Relaxed structures: ZrSSe on PtS2

In the stack, the two sheets are strained by up to about 3% to share a cell.

The stack (Pt13S38Se12Zr12), relaxed in r2SCAN+rVV10:
75
Lattice="12.8277 0 0 6.4138 11.1091 0 0 0 22.8852" pbc="T T F"
S 7.401 0.284 7.017
S 3.947 1.138 7.018
S 13.32 1.993 7.017
S 9.868 2.85 7.017
S 6.413 3.703 7.015
S 2.959 4.557 7.017
S 12.335 5.413 7.016
S 8.881 6.268 7.017
S 5.426 7.121 7.018
S 14.801 7.976 7.016
S 11.348 8.83 7.017
S 7.893 9.685 7.017
S 17.269 10.54 7.017
Pt 0 0 8.25
Pt 9.375 0.854 8.246
Pt 5.92 1.709 8.244
Pt 2.466 2.563 8.247
Pt 11.841 3.418 8.247
Pt 8.387 4.274 8.244
Pt 4.933 5.127 8.245
Pt 14.308 5.982 8.247
Pt 10.854 6.837 8.247
Pt 7.4 7.692 8.248
Pt 16.775 8.546 8.248
Pt 13.321 9.4 8.246
Pt 9.866 10.254 8.248
S 1.975 0.567 9.478
S 11.35 1.429 9.475
S 7.895 2.282 9.464
S 4.439 3.128 9.469
S 13.815 3.988 9.478
S 10.359 4.847 9.473
S 6.9 5.696 9.471
S 16.278 6.55 9.477
S 12.829 7.406 9.477
S 9.373 8.259 9.479
S 5.918 9.116 9.479
S 15.297 9.972 9.475
S 11.845 10.82 9.471
Se 4.581 0.172 12.868
Se 10.998 0.166 12.863
Se 1.378 2.022 12.862
Se 7.792 2.019 12.876
Se 4.587 3.878 12.871
Se 11.002 3.87 12.865
Se 7.798 5.724 12.869
Se 14.207 5.725 12.861
Se 4.588 7.577 12.862
Se 11 7.575 12.861
Se 7.793 9.428 12.859
Se 14.203 9.426 12.865
Zr 0.311 0.171 14.496
Zr 6.725 0.17 14.497
Zr 3.518 2.022 14.497
Zr 9.932 2.023 14.497
Zr 6.724 3.873 14.497
Zr 13.138 3.873 14.498
Zr 3.517 5.724 14.498
Zr 9.931 5.725 14.497
Zr 6.725 7.577 14.496
Zr 13.139 7.577 14.498
Zr 9.931 9.427 14.496
Zr 16.345 9.427 14.497
S 2.447 0.17 15.899
S 8.863 0.168 15.899
S 5.654 2.021 15.9
S 12.069 2.02 15.9
S 2.447 3.874 15.9
S 8.862 3.873 15.901
S 5.656 5.725 15.899
S 12.07 5.724 15.899
S 8.862 7.577 15.9
S 15.276 7.575 15.9
S 5.655 9.428 15.9
S 12.068 9.428 15.9
